Triclinic TaWRh4Ni2 from first principles

This crystal was built from TaRh2Ni (Amm2; itself a constructed crystal) by making a 1 + 1 superlattice of Ta and W (100) planes ({0001} on the underlying hexagonal axes), then rearranging the W and Ta atoms into a pattern of space group P1.

r2SCAN: meta-GGA DFT (our DFT code), gave the structure
HSE06: hybrid DFT (our DFT code), at the r2SCAN geometry

Computing times, on virtual CPUs of a shared AMD EPYC server
Method | k-points | One run
r2SCAN (our DFT code) | 5×5×5 | 3.3 min on 6 CPUs
r2SCAN (VASP) | 5×5×5 | not given
r2SCAN (our DFT code, second run) | 5×5×5 | 3.4 min on 4 CPUs
HSE06 (our DFT code) | 5×5×5 | 5.6 min on 16 CPUs
One run is the wall time to compute the 24-atom cell from scratch, at fixed geometry with those k-points, plus any analysis of its bands, orbitals and charges, which differs between methods.

The properties listed below are for a state with no moment on Ni. HSE06 tends to make a metal's bands too wide and its moments too large, so a GGA is often nearer to measurement. The density of states is a broadened average over interpolated bands, and can be 20% or more from the value at the Fermi level itself.

The crystal is triclinic (P1). Its primitive cell in POSCAR format:
TaWRh4Ni2
1.0
-2.6749 4.6794 4.2878
-5.3886 -0.0028 -4.2873
-2.7143 -4.6818 4.2875
Ni Rh W Ta
6 12 3 3
Direct
0.1692 0.3344 0.166
0.4971 0.998 0.4972
0.8327 0.6656 0.8361
0.0039 0.4992 0.4983
0.3327 0.1682 0.8353
0.6618 0.8321 0.1674
0.8318 0.1664 0.3319
0.1675 0.8309 0.6667
0.4957 0.4979 0.0014
0.0023 0.6632 0.1672
0.3317 0.3339 0.4976
0.6626 0.9989 0.8352
0.8384 0.3413 0.0013
0.1744 0.0057 0.334
0.5025 0.6717 0.6679
0.6706 0.5052 0.3305
0.0086 0.1731 0.6654
0.3396 0.8375 0.0007
0.3341 0.6675 0.3342
0.4968 0.1617 0.1665
0.1608 0.4958 0.8327
0.6678 0.3326 0.666
0.9981 0.9998 0.9998
0.8297 0.8299 0.501

Property | r2SCAN | HSE06
Formation energy (eV/atom) | −0.357 | n/a
Volume per atom (Å³) | 13.52 | n/a
Density of states within 0.4 eV of E_F (states/eV per atom) | 0.64 | 0.46

It has no band gap in r2SCAN, and the states at the Fermi level are mainly Rh d and Ni d. It has none in HSE06 either.

At 0 K, the machine-learned potential PET-OMat-S finds no imaginary vibration at the zone centre. In r2SCAN another ordering, of space group Amm2, lies 4 meV/atom lower.